Relaxed point defects in Ti4N3 (R-3m)

Each is one defect in a periodic cell, named by the atoms that it adds and removes. Nearby atoms may have rearranged, and its site needn't be the most stable one. Unless it was free, the lattice is the bulk crystal's, which may come from another functional.

O in place of one N atom (N35OTi48), relaxed in r2SCAN:
84
Lattice="8.977 5.1829 0 0 -10.3657 0 2.9923 -3.4552 -9.6346" pbc="T T T"
N 4.485 -11.24 -9.633
N 2.996 -8.636 -9.633
N 10.483 -6.057 -9.633
N 7.484 -6.045 -9.634
O 2.997 -3.453 -9.632
N 5.974 -3.453 -9.634
N 8.98 -3.454 -9.634
N 7.484 -0.862 -9.633
N 10.482 -0.85 -9.634
Ti 2.996 -10.375 -8.395
Ti 5.984 -10.356 -8.394
Ti 4.501 -7.772 -8.392
Ti 7.479 -7.778 -8.394
Ti 5.977 -5.174 -8.394
Ti 8.984 -5.173 -8.393
Ti 7.489 -2.595 -8.394
Ti 10.469 -2.59 -8.394
Ti 8.991 0.008 -8.392
Ti 10.425 -7.743 -8.348
Ti 2.996 -5.239 -8.349
Ti 4.542 -2.56 -8.344
N 2.995 -12.094 -7.182
N 4.491 -9.5 -7.176
N 7.484 -9.499 -7.176
N 2.995 -6.91 -7.173
N 5.988 -6.907 -7.176
N 8.978 -6.906 -7.173
N 4.488 -4.315 -7.182
N 7.484 -4.316 -7.177
N 10.476 -4.317 -7.177
N 5.99 -1.723 -7.173
N 8.98 -1.725 -7.176
N 10.479 0.869 -7.183
Ti 2.995 -8.628 -6.032
Ti 5.987 -8.635 -6.016
Ti 4.498 -6.042 -6.012
Ti 7.49 -6.047 -6.032
Ti 10.48 -6.037 -6.011
Ti 2.996 -3.452 -6.033
Ti 5.991 -3.457 -6.011
Ti 8.98 -3.451 -6.015
Ti 4.488 -0.855 -6.011
Ti 7.477 -0.863 -6.032
Ti 10.469 -0.859 -6.012
Ti 8.977 1.725 -6.011
Ti 2.999 -10.359 -3.622
Ti 1.506 -7.776 -3.621
Ti 4.498 -7.772 -3.599
Ti 7.488 -7.78 -3.621
Ti 2.995 -5.183 -3.617
Ti 5.985 -5.177 -3.622
Ti 8.98 -5.183 -3.599
Ti 1.495 -2.597 -3.622
Ti 4.485 -2.588 -3.6
Ti 7.477 -2.592 -3.621
Ti 5.988 0 -3.616
Ti 8.98 -0.008 -3.6
N 1.496 -9.503 -2.451
N 2.995 -6.91 -2.456
N 5.986 -6.911 -2.46
N 1.5 -4.318 -2.457
N 4.492 -4.319 -2.456
N 2.997 -1.728 -2.46
N 5.987 -1.728 -2.457
N 8.98 -1.725 -2.459
N 4.491 0.864 -2.456
N 7.484 0.865 -2.456
N 7.487 -4.32 -2.45
N 8.981 3.459 -2.45
Ti 7.433 -6.076 -1.286
Ti 8.98 -3.396 -1.284
Ti 1.551 -0.891 -1.285
Ti 2.984 -8.643 -1.239
Ti 1.507 -6.044 -1.24
Ti 4.487 -6.039 -1.239
Ti 2.991 -3.462 -1.239
Ti 5.999 -3.46 -1.239
Ti 4.496 -0.856 -1.239
Ti 7.473 -0.863 -1.24
Ti 5.991 1.721 -1.238
Ti 8.98 1.74 -1.238
N 2.994 -5.181 0.001
N 6.002 -5.182 0.001
N 1.492 -2.578 0.001

One interstitial H atom (HN21Ti28), relaxed in r2SCAN with the lattice free:
50
Lattice="-7.4822 -2.5919 0 13.468 -2.5919 0 -17.9573 3.4559 9.6633" pbc="T T T"
Ti 4.499 -4.331 1.207
Ti -5.967 -1.742 1.202
Ti -2.977 -1.736 1.202
Ti 0.016 -1.74 1.189
Ti 3.013 -1.734 1.207
Ti 6.005 -1.746 1.207
Ti 8.991 -1.741 1.202
N 0.015 -3.465 2.416
N 3.021 -3.474 2.412
N -7.466 -0.862 2.412
N -4.473 -0.876 2.417
N -1.478 -0.876 2.416
N 1.511 -0.878 2.416
N 4.494 -0.883 2.412
Ti -7.465 -2.577 3.562
Ti -4.472 -2.602 3.58
Ti -1.504 -2.616 3.562
Ti 1.535 -2.618 3.562
Ti -8.963 -0.012 3.581
Ti -5.969 -0.013 3.58
Ti -2.979 -0.011 3.58
H 0.016 -1.74 4.269
Ti -8.966 -1.738 5.998
Ti -5.967 -1.739 5.999
Ti -2.978 -1.738 5.999
Ti -7.466 0.849 5.998
Ti -4.474 0.85 5.999
Ti -13.452 0.852 6.047
Ti -10.456 0.854 5.998
N -13.452 -0.876 7.164
N -10.46 -0.875 7.158
N -7.466 -0.877 7.158
N -4.473 -0.876 7.157
N -14.949 1.717 7.164
N -11.955 1.716 7.164
N -8.962 1.717 7.158
Ti -17.946 -0.014 8.368
Ti -14.952 -0.015 8.377
Ti -11.951 -0.014 8.377
Ti -8.963 -0.012 8.373
Ti -5.969 -0.006 8.368
Ti -16.44 2.577 8.368
Ti -13.453 2.585 8.377
N -22.432 0.853 9.62
N -19.437 0.853 9.62
N -16.446 0.852 9.62
N -13.452 0.852 9.621
N -10.458 0.853 9.62
N -7.466 0.851 9.62
N -4.473 0.852 9.62

One interstitial Cl atom (ClN39Ti52), relaxed in r2SCAN with the lattice free:
92
Lattice="10.4877 2.595 0 -17.9789 5.1901 0 -29.9648 8.6501 9.7506" pbc="T T T"
N -7.482 2.601 0.012
N -4.484 2.607 0
N 1.499 2.596 0.012
N 4.504 2.591 0.012
N -14.969 5.182 0
N -0.005 5.189 0
Ti -8.985 3.451 1.244
Ti -10.489 6.046 1.206
Ti -19.476 6.068 1.206
Ti -16.464 6.059 1.244
Ti -7.472 6.055 1.206
Ti -11.987 8.658 1.244
Ti -5.987 3.467 1.263
Ti -2.996 3.464 1.258
Ti 0.002 3.458 1.263
Ti 3.003 3.461 1.269
Ti -1.492 6.049 1.258
Ti -13.472 6.053 1.263
Ti -4.482 6.059 1.258
N -8.983 6.921 2.297
N -10.504 4.312 2.444
N -7.465 4.316 2.441
N -20.97 6.948 2.444
N -17.973 6.943 2.441
N -11.998 6.909 2.441
N -5.962 6.909 2.444
N -13.474 4.323 2.487
N -4.487 4.33 2.487
N -1.496 4.325 2.487
N -23.968 6.925 2.475
N -14.972 6.921 2.475
N -16.476 9.512 2.475
Ti -8.983 5.123 3.506
Ti -17.913 5.225 3.506
Ti -10.54 7.82 3.506
Ti -14.973 5.199 3.642
Ti -11.988 5.185 3.64
Ti -5.977 5.186 3.64
Ti -25.466 7.779 3.639
Ti -22.475 7.784 3.642
Ti -19.471 7.797 3.64
Ti -16.467 7.787 3.639
Ti -13.482 7.792 3.639
Ti -17.967 10.375 3.642
Ti -20.969 10.381 3.658
Cl -8.983 6.921 4.871
Ti -16.465 6.062 6.103
Ti -29.966 8.65 6.104
Ti -26.961 8.641 6.103
Ti -23.957 8.653 6.1
Ti -20.966 8.658 6.104
Ti -17.978 8.657 6.1
Ti -14.976 8.651 6.085
Ti -11.989 8.656 6.103
Ti -31.459 11.238 6.1
Ti -22.462 11.24 6.104
Ti -19.47 6.124 6.236
Ti -28.519 11.213 6.236
Ti -25.405 11.212 6.236
N -20.988 6.931 7.301
N -31.461 9.516 7.267
N -28.459 9.494 7.301
N -25.462 9.489 7.299
N -22.465 9.513 7.267
N -19.469 9.52 7.267
N -16.47 9.518 7.255
N -13.478 9.512 7.255
N -35.928 12.126 7.299
N -32.958 12.114 7.255
N -29.982 12.124 7.299
N -23.947 12.123 7.301
N -26.962 12.111 7.446
Ti -25.458 7.783 8.485
Ti -35.944 10.392 8.537
Ti -32.96 10.384 8.48
Ti -29.968 10.378 8.499
Ti -26.957 10.369 8.537
Ti -23.957 10.374 8.498
Ti -20.969 10.381 8.474
Ti -17.967 10.384 8.48
Ti -40.446 12.97 8.48
Ti -37.447 12.987 8.499
Ti -34.453 12.983 8.485
Ti -31.462 12.973 8.485
Ti -28.473 12.978 8.537
N -29.953 8.651 9.731
N -31.464 11.255 9.743
N -22.47 11.251 9.731
N -41.948 13.831 9.743
N -38.95 13.836 9.731
N -35.94 13.843 9.743
N -32.955 13.841 9.747

One interstitial F atom (FN39Ti52), relaxed in r2SCAN with the lattice free:
92
Lattice="10.4732 2.5914 0 -17.954 5.1829 0 -29.9233 8.6381 9.684" pbc="T T T"
N -7.487 2.581 0.013
N -4.474 2.591 0.046
N -1.495 2.589 0.016
N 1.493 2.582 0.013
N 4.483 2.583 0.013
N 7.473 2.584 0.007
N -14.968 5.152 0.046
N -11.983 5.175 0.016
N -8.982 5.169 0.007
N -5.987 5.164 0.016
N -2.997 5.173 0.024
N -0.022 5.185 0.046
N -7.482 7.767 0.007
Ti -19.451 6.043 1.237
Ti -10.485 6.038 1.237
Ti -7.483 6.031 1.237
Ti -3.017 3.443 1.259
Ti -0.009 3.442 1.293
Ti 2.988 3.446 1.258
Ti -8.976 3.461 1.294
Ti -5.99 3.451 1.293
Ti -16.479 6.034 1.294
Ti -13.465 6.035 1.293
Ti -1.488 6.021 1.259
Ti -4.486 6.056 1.259
Ti -11.964 8.616 1.294
N -8.982 6.901 2.37
N -13.474 4.306 2.499
N -10.48 4.319 2.478
N -7.483 4.318 2.479
N -4.488 4.308 2.499
N -1.502 4.315 2.499
N -20.942 6.898 2.478
N -17.967 6.899 2.479
N -14.967 6.898 2.501
N -11.968 6.895 2.479
N -5.997 6.894 2.478
N -16.465 9.494 2.501
N -13.468 9.494 2.501
Ti -11.976 5.177 3.631
Ti -8.979 5.226 3.619
Ti -5.991 5.17 3.631
Ti -10.434 7.736 3.619
Ti -7.533 7.741 3.619
Ti -19.451 7.765 3.631
Ti -20.951 10.356 3.65
Ti -14.986 5.169 3.664
Ti -22.433 7.75 3.664
Ti -25.443 7.77 3.653
Ti -16.465 7.759 3.653
Ti -13.464 7.765 3.653
Ti -17.953 10.376 3.664
N -8.982 6.901 4.958
Ti -19.458 6.11 5.976
Ti -28.493 11.181 5.976
Ti -25.375 11.186 5.976
Ti -16.46 6.036 6.101
Ti -26.938 8.626 6.101
Ti -23.938 8.629 6.076
Ti -20.95 8.634 6.074
Ti -17.962 8.633 6.076
Ti -14.966 8.629 6.053
Ti -11.975 8.632 6.101
Ti -31.427 11.215 6.076
Ti -22.443 11.217 6.074
Ti -19.46 11.218 6.074
N -20.937 6.882 7.235
N -31.416 9.493 7.231
N -28.423 9.514 7.235
N -25.449 9.513 7.232
N -22.452 9.499 7.231
N -19.458 9.485 7.231
N -16.46 9.489 7.229
N -13.474 9.492 7.229
N -35.926 12.066 7.232
N -32.919 12.088 7.229
N -29.906 12.082 7.232
N -23.967 12.081 7.235
F -26.936 12.084 7.525
Ti -25.432 7.747 8.446
Ti -32.908 10.349 8.446
Ti -17.971 10.349 8.446
Ti -29.905 10.367 8.434
Ti -23.964 10.371 8.434
Ti -20.951 10.356 8.445
Ti -37.411 12.922 8.434
Ti -31.443 12.95 8.446
Ti -40.401 12.962 8.446
Ti -34.405 12.963 8.446
Ti -26.931 10.19 8.571
Ti -35.772 10.444 8.571
Ti -28.578 13.026 8.571

One interstitial He atom (HeN39Ti52), relaxed in r2SCAN with the lattice free:
92
Lattice="10.4774 2.5925 0 -17.9613 5.185 0 -29.9355 8.6416 9.6639" pbc="T T T"
Ti -11.973 3.459 1.236
Ti -8.975 3.456 1.227
Ti -5.993 3.453 1.231
Ti -2.996 3.457 1.236
Ti 0.001 3.455 1.236
Ti 2.994 3.459 1.24
Ti -19.462 6.045 1.227
Ti -16.459 6.046 1.231
Ti -13.473 6.049 1.24
Ti -7.484 6.049 1.221
Ti -10.477 6.056 1.231
Ti -4.492 6.054 1.227
Ti -11.973 8.64 1.24
N -13.474 4.317 2.446
N -10.512 4.302 2.432
N -4.457 4.3 2.432
N -1.497 4.321 2.442
N -20.95 6.913 2.446
N -14.968 6.915 2.448
N -11.976 6.912 2.448
N -17.96 6.953 2.432
N -16.466 9.51 2.446
N -13.469 9.505 2.448
N -7.484 4.337 2.459
N -8.966 6.905 2.459
N -6.001 6.905 2.459
Ti -9.077 5.129 3.558
Ti -5.891 5.13 3.558
Ti -14.975 5.184 3.611
Ti -11.989 5.189 3.611
Ti -17.961 5.296 3.558
Ti -25.442 7.784 3.611
Ti -22.448 7.762 3.611
Ti -19.465 7.783 3.614
Ti -16.453 7.788 3.611
Ti -13.471 7.777 3.608
Ti -10.473 7.772 3.611
Ti -20.947 10.373 3.614
Ti -17.963 10.361 3.614
He -7.484 6.049 4.315
Ti -19.455 6.046 6.031
Ti -16.47 6.046 6.031
Ti -29.936 8.641 6.02
Ti -26.941 8.646 6.031
Ti -23.948 8.648 6.031
Ti -20.954 8.642 6.02
Ti -17.962 8.642 6.02
Ti -14.969 8.643 6.023
Ti -11.972 8.642 6.023
Ti -31.433 11.232 6.023
Ti -28.434 11.231 6.031
Ti -22.456 11.233 6.031
Ti -25.445 11.234 6.14
N -20.957 6.914 7.186
N -31.431 9.507 7.186
N -28.438 9.506 7.188
N -25.445 9.498 7.215
N -22.452 9.506 7.188
N -19.458 9.506 7.184
N -16.464 9.504 7.186
N -13.472 9.505 7.186
N -35.923 12.098 7.188
N -32.928 12.098 7.186
N -29.936 12.1 7.186
N -26.949 12.102 7.215
N -23.942 12.103 7.215
Ti -25.447 7.78 8.401
Ti -35.923 10.375 8.42
Ti -32.93 10.368 8.401
Ti -29.934 10.369 8.399
Ti -26.946 10.367 8.42
Ti -23.944 10.368 8.42
Ti -20.954 10.369 8.396
Ti -17.962 10.369 8.396
Ti -40.413 12.964 8.399
Ti -37.42 12.964 8.396
Ti -34.427 12.962 8.399
Ti -31.432 12.962 8.394
Ti -28.436 12.962 8.401
N -29.935 8.642 9.648
N -31.433 11.236 9.645
N -38.917 13.827 9.648
N -35.922 13.826 9.648
N -32.928 13.826 9.645
N -29.937 13.826 9.645
N -37.422 11.236 9.652
N -34.423 11.236 9.653
N -28.441 11.236 9.653
N -25.445 11.234 9.661
N -22.449 11.235 9.652
N -44.904 13.824 9.652
N -41.91 13.824 9.653

One interstitial B atom (BN39Ti52), relaxed in r2SCAN with the lattice free:
92
Lattice="10.4709 2.5909 0 -17.95 5.1817 0 -29.9167 8.6362 9.6959" pbc="T T T"
N -7.476 2.594 0.007
N 1.494 2.588 0.007
N 4.493 2.586 0.007
Ti -8.975 3.454 1.248
Ti -19.442 6.047 1.216
Ti -16.452 6.041 1.248
Ti -10.472 6.043 1.216
Ti -7.475 6.041 1.216
Ti -11.962 8.635 1.248
Ti -5.982 3.452 1.252
Ti -2.991 3.454 1.25
Ti 0.004 3.453 1.252
Ti 2.994 3.453 1.258
Ti -13.461 6.045 1.252
Ti -4.482 6.044 1.25
Ti -1.494 6.041 1.25
N -8.972 6.907 2.34
N -10.485 4.315 2.447
N -7.461 4.315 2.446
N -20.932 6.923 2.447
N -17.955 6.922 2.446
N -11.973 6.894 2.446
N -5.971 6.893 2.447
N -13.461 4.314 2.47
N -4.482 4.316 2.47
N -1.495 4.318 2.47
N -23.931 6.908 2.464
N -14.955 6.907 2.464
N -16.452 9.497 2.464
Ti -17.939 5.186 3.558
Ti -14.96 5.187 3.634
Ti -11.97 5.175 3.621
Ti -8.971 5.17 3.558
Ti -5.974 5.177 3.621
Ti -25.43 7.773 3.625
Ti -22.439 7.764 3.634
Ti -19.444 7.778 3.621
Ti -16.452 7.766 3.625
Ti -13.456 7.773 3.625
Ti -10.478 7.775 3.558
Ti -20.939 10.362 3.645
Ti -17.94 10.362 3.634
B -8.972 6.907 4.841
Ti -23.927 8.641 6.048
Ti -17.955 8.634 6.048
Ti -14.956 8.634 6.036
Ti -31.406 11.219 6.048
Ti -16.446 6.048 6.061
Ti -19.445 6.054 6.124
Ti -29.914 8.639 6.057
Ti -26.921 8.627 6.061
Ti -20.935 8.632 6.057
Ti -11.971 8.637 6.061
Ti -28.427 11.219 6.124
Ti -25.417 11.221 6.124
Ti -22.439 11.223 6.057
N -20.955 6.908 7.236
N -31.411 9.498 7.217
N -28.411 9.484 7.236
N -25.434 9.483 7.235
N -22.435 9.497 7.217
N -19.443 9.499 7.217
N -16.45 9.496 7.212
N -13.462 9.498 7.212
N -35.88 12.09 7.235
N -32.905 12.091 7.212
N -29.924 12.103 7.235
N -23.922 12.102 7.236
N -26.922 12.089 7.342
Ti -25.425 7.769 8.432
Ti -32.905 10.36 8.43
Ti -29.914 10.364 8.434
Ti -23.933 10.361 8.434
Ti -20.939 10.362 8.424
Ti -17.949 10.362 8.43
Ti -40.384 12.954 8.43
Ti -37.391 12.951 8.434
Ti -34.401 12.955 8.432
Ti -31.412 12.952 8.432
Ti -35.894 10.362 8.466
Ti -26.924 10.358 8.466
Ti -28.42 12.956 8.466
N -29.91 8.636 9.675
N -34.397 11.231 9.692
N -31.413 11.232 9.685
N -22.438 11.228 9.675
N -44.87 13.809 9.693
N -41.885 13.81 9.685
N -38.89 13.812 9.675
N -35.89 13.815 9.685
N -32.906 13.816 9.689
N -29.922 13.817 9.693

One interstitial C atom (CN39Ti52), relaxed in r2SCAN with the lattice free:
92
Lattice="10.4584 2.5878 0 -17.9287 5.1756 0 -29.8811 8.6259 9.6888" pbc="T T T"
Ti -5.972 3.448 1.213
Ti 2.989 3.448 1.216
Ti -8.965 3.458 1.218
Ti -2.987 3.452 1.208
Ti -0.001 3.451 1.213
Ti -19.421 6.031 1.181
Ti -16.441 6.029 1.218
Ti -13.447 6.033 1.213
Ti -10.454 6.039 1.181
Ti -7.474 6.037 1.181
Ti -4.478 6.034 1.208
Ti -1.496 6.033 1.208
Ti -11.942 8.62 1.218
C -8.963 6.898 2.304
N -13.445 4.31 2.434
N -10.465 4.306 2.416
N -7.464 4.308 2.413
N -4.481 4.311 2.434
N -1.494 4.31 2.434
N -23.903 6.9 2.425
N -20.915 6.906 2.416
N -17.928 6.904 2.413
N -14.939 6.896 2.425
N -11.956 6.895 2.413
N -5.968 6.894 2.416
N -16.435 9.486 2.425
Ti -14.94 5.182 3.591
Ti -11.946 5.174 3.578
Ti -8.963 5.203 3.572
Ti -5.979 5.177 3.578
Ti -10.431 7.745 3.572
Ti -7.495 7.746 3.572
Ti -25.404 7.761 3.582
Ti -22.417 7.756 3.591
Ti -19.423 7.756 3.578
Ti -16.431 7.755 3.582
Ti -13.442 7.766 3.582
Ti -20.916 10.348 3.6
Ti -17.92 10.345 3.591
N -8.963 6.898 4.804
Ti -19.422 5.988 6.039
Ti -16.436 6.035 6.016
Ti -29.876 8.634 6.016
Ti -26.891 8.625 6.016
Ti -23.905 8.635 6.007
Ti -20.908 8.615 6.016
Ti -17.937 8.617 6.007
Ti -14.939 8.623 5.991
Ti -11.95 8.622 6.016
Ti -31.364 11.206 6.007
Ti -28.344 11.235 6.039
Ti -25.439 11.235 6.039
Ti -22.421 11.209 6.016
N -23.904 6.901 7.161
N -20.919 6.895 7.188
N -31.374 9.487 7.17
N -28.382 9.484 7.188
N -25.403 9.483 7.185
N -22.411 9.486 7.17
N -19.421 9.485 7.17
N -16.435 9.484 7.161
N -35.851 12.071 7.185
N -32.866 12.073 7.161
N -29.88 12.08 7.185
N -23.904 12.078 7.188
N -26.892 12.074 7.321
Ti -25.401 7.754 8.383
Ti -26.893 10.336 8.421
Ti -20.916 10.348 8.379
Ti -17.928 10.344 8.384
Ti -35.845 10.354 8.421
Ti -32.864 10.35 8.384
Ti -29.874 10.355 8.383
Ti -23.912 10.35 8.383
Ti -40.342 12.939 8.384
Ti -37.347 12.928 8.383
Ti -34.355 12.937 8.383
Ti -31.378 12.942 8.383
Ti -28.397 12.943 8.421
N -29.871 8.629 9.623
N -34.358 11.215 9.649
N -31.375 11.222 9.632
N -22.419 11.216 9.623
N -44.819 13.794 9.649
N -41.842 13.792 9.632
N -38.843 13.788 9.623
N -35.846 13.794 9.632
N -32.868 13.799 9.641
N -29.885 13.8 9.649
N -37.351 11.218 9.657
N -28.391 11.207 9.657
N -25.392 11.208 9.657

One interstitial Fe atom (FeN39Ti52), relaxed in r2SCAN with the lattice free:
92
Lattice="10.4969 2.5973 0 -17.9947 5.1946 0 -29.9912 8.6577 9.7131" pbc="T T T"
N -7.494 2.596 0.008
N -1.503 2.605 -0.001
N 1.5 2.598 0.008
N 4.499 2.594 0.008
N -12 5.185 -0.001
N -5.986 5.194 -0.001
N -2.998 5.193 0.001
Ti -8.996 3.452 1.241
Ti -19.493 6.059 1.213
Ti -16.485 6.064 1.241
Ti -10.495 6.059 1.213
Ti -7.496 6.06 1.213
Ti -12.003 8.661 1.241
Ti -5.994 3.46 1.256
Ti -2.998 3.464 1.256
Ti 0.002 3.465 1.256
Ti 3.001 3.462 1.274
Ti -13.497 6.058 1.256
Ti -4.495 6.058 1.256
Ti -1.5 6.058 1.256
N -8.996 6.925 2.338
N -10.519 4.324 2.448
N -7.474 4.323 2.449
N -20.984 6.948 2.448
N -18 6.947 2.449
N -12.01 6.908 2.449
N -5.981 6.906 2.448
N -13.495 4.325 2.472
N -4.495 4.329 2.472
N -1.5 4.329 2.472
N -23.989 6.927 2.473
N -14.994 6.922 2.473
N -16.496 9.523 2.473
Ti -8.998 5.141 3.542
Ti -17.946 5.218 3.542
Ti -10.54 7.819 3.542
Ti -14.99 5.196 3.636
Ti -12.006 5.189 3.628
Ti -5.987 5.186 3.628
Ti -25.495 7.787 3.639
Ti -22.496 7.793 3.636
Ti -19.491 7.803 3.628
Ti -16.488 7.789 3.639
Ti -13.496 7.796 3.639
Ti -20.992 10.388 3.638
Ti -17.993 10.384 3.636
Fe -8.996 6.925 4.959
Ti -16.482 6.066 6.081
Ti -26.99 8.643 6.081
Ti -23.978 8.645 6.073
Ti -20.992 8.671 6.073
Ti -17.99 8.674 6.073
Ti -14.994 8.656 6.067
Ti -12.006 8.663 6.081
Ti -31.506 11.248 6.073
Ti -22.479 11.246 6.073
Ti -19.505 11.247 6.073
Ti -19.492 6.197 6.18
Ti -28.609 11.186 6.18
Ti -25.372 11.185 6.18
N -31.493 9.524 7.242
N -22.491 9.518 7.242
N -19.489 9.525 7.242
N -16.487 9.522 7.24
N -13.498 9.517 7.24
N -32.991 12.126 7.24
N -21.024 6.937 7.266
N -28.484 9.488 7.266
N -25.496 9.485 7.266
N -35.953 12.133 7.266
N -30.019 12.143 7.266
N -26.99 12.12 7.268
N -23.965 12.141 7.266
Ti -20.992 10.388 8.443
Ti -25.489 7.789 8.457
Ti -32.993 10.389 8.454
Ti -30.004 10.382 8.472
Ti -26.989 10.396 8.494
Ti -23.979 10.379 8.472
Ti -17.99 10.391 8.454
Ti -40.486 12.981 8.454
Ti -37.485 13.001 8.472
Ti -34.488 12.988 8.457
Ti -31.491 12.984 8.457
Ti -28.483 12.98 8.494
Ti -25.499 12.982 8.494
N -34.487 11.261 9.711
N -22.493 11.258 9.698
N -19.488 11.253 9.698
N -44.98 13.847 9.711
N -38.99 13.848 9.698
N -29.996 13.848 9.711

One interstitial P atom (N39PTi52), relaxed in r2SCAN with the lattice free:
92
Lattice="10.4892 2.5954 0 -17.9815 5.1908 0 -29.9691 8.6513 9.7611" pbc="T T T"
N -7.486 2.599 0.015
N 1.494 2.594 0.015
N 4.501 2.587 0.015
Ti -8.991 3.447 1.242
Ti -10.493 6.048 1.195
Ti -19.479 6.062 1.195
Ti -16.468 6.058 1.242
Ti -7.482 6.052 1.195
Ti -11.994 8.658 1.242
Ti -5.992 3.461 1.263
Ti -3 3.462 1.258
Ti 0.001 3.456 1.263
Ti 3 3.459 1.273
Ti -1.496 6.048 1.258
Ti -13.481 6.054 1.263
Ti -4.487 6.057 1.258
N -8.988 6.919 2.28
N -10.518 4.312 2.44
N -7.461 4.315 2.438
N -17.985 6.949 2.438
N -12.007 6.899 2.438
N -5.965 6.898 2.44
N -20.971 6.952 2.44
N -13.481 4.32 2.487
N -4.491 4.328 2.487
N -1.5 4.323 2.487
N -23.974 6.923 2.475
N -14.978 6.919 2.475
N -16.483 9.512 2.475
Ti -8.987 5.116 3.486
Ti -17.917 5.227 3.486
Ti -10.55 7.819 3.486
Ti -14.979 5.199 3.649
Ti -11.993 5.182 3.642
Ti -5.982 5.185 3.642
Ti -25.473 7.779 3.64
Ti -22.484 7.782 3.649
Ti -19.479 7.794 3.642
Ti -16.474 7.785 3.64
Ti -13.487 7.789 3.64
Ti -17.972 10.372 3.649
Ti -20.976 10.38 3.669
P -8.988 6.919 4.873
Ti -16.473 6.061 6.105
Ti -26.968 8.639 6.105
Ti -14.982 8.65 6.078
Ti -23.963 8.652 6.098
Ti -20.974 8.655 6.107
Ti -17.986 8.657 6.098
Ti -11.995 8.653 6.105
Ti -31.468 11.235 6.098
Ti -22.47 11.24 6.107
Ti -19.483 11.244 6.107
Ti -19.479 6.127 6.26
Ti -28.53 11.207 6.26
Ti -25.408 11.21 6.26
N -21.004 6.928 7.309
N -31.469 9.515 7.272
N -28.462 9.485 7.309
N -25.476 9.482 7.306
N -22.473 9.511 7.272
N -19.475 9.518 7.272
N -16.476 9.515 7.26
N -13.485 9.511 7.26
N -35.929 12.122 7.306
N -32.966 12.114 7.26
N -29.992 12.131 7.306
N -23.95 12.13 7.309
N -26.97 12.11 7.467
Ti -25.466 7.781 8.489
Ti -32.966 10.38 8.484
Ti -29.978 10.376 8.505
Ti -23.964 10.371 8.505
Ti -20.976 10.38 8.474
Ti -17.977 10.382 8.484
Ti -40.455 12.973 8.484
Ti -37.456 12.987 8.505
Ti -34.462 12.981 8.489
Ti -31.47 12.972 8.489
Ti -35.954 10.386 8.552
Ti -26.968 10.372 8.552
Ti -28.476 12.978 8.552
N -29.96 8.649 9.732
N -31.473 11.258 9.749
N -22.477 11.251 9.732
N -41.961 13.827 9.749
N -38.961 13.835 9.732
N -35.945 13.841 9.749
N -34.455 11.258 9.759
N -44.943 13.828 9.759
N -32.963 13.84 9.754
N -29.981 13.84 9.759
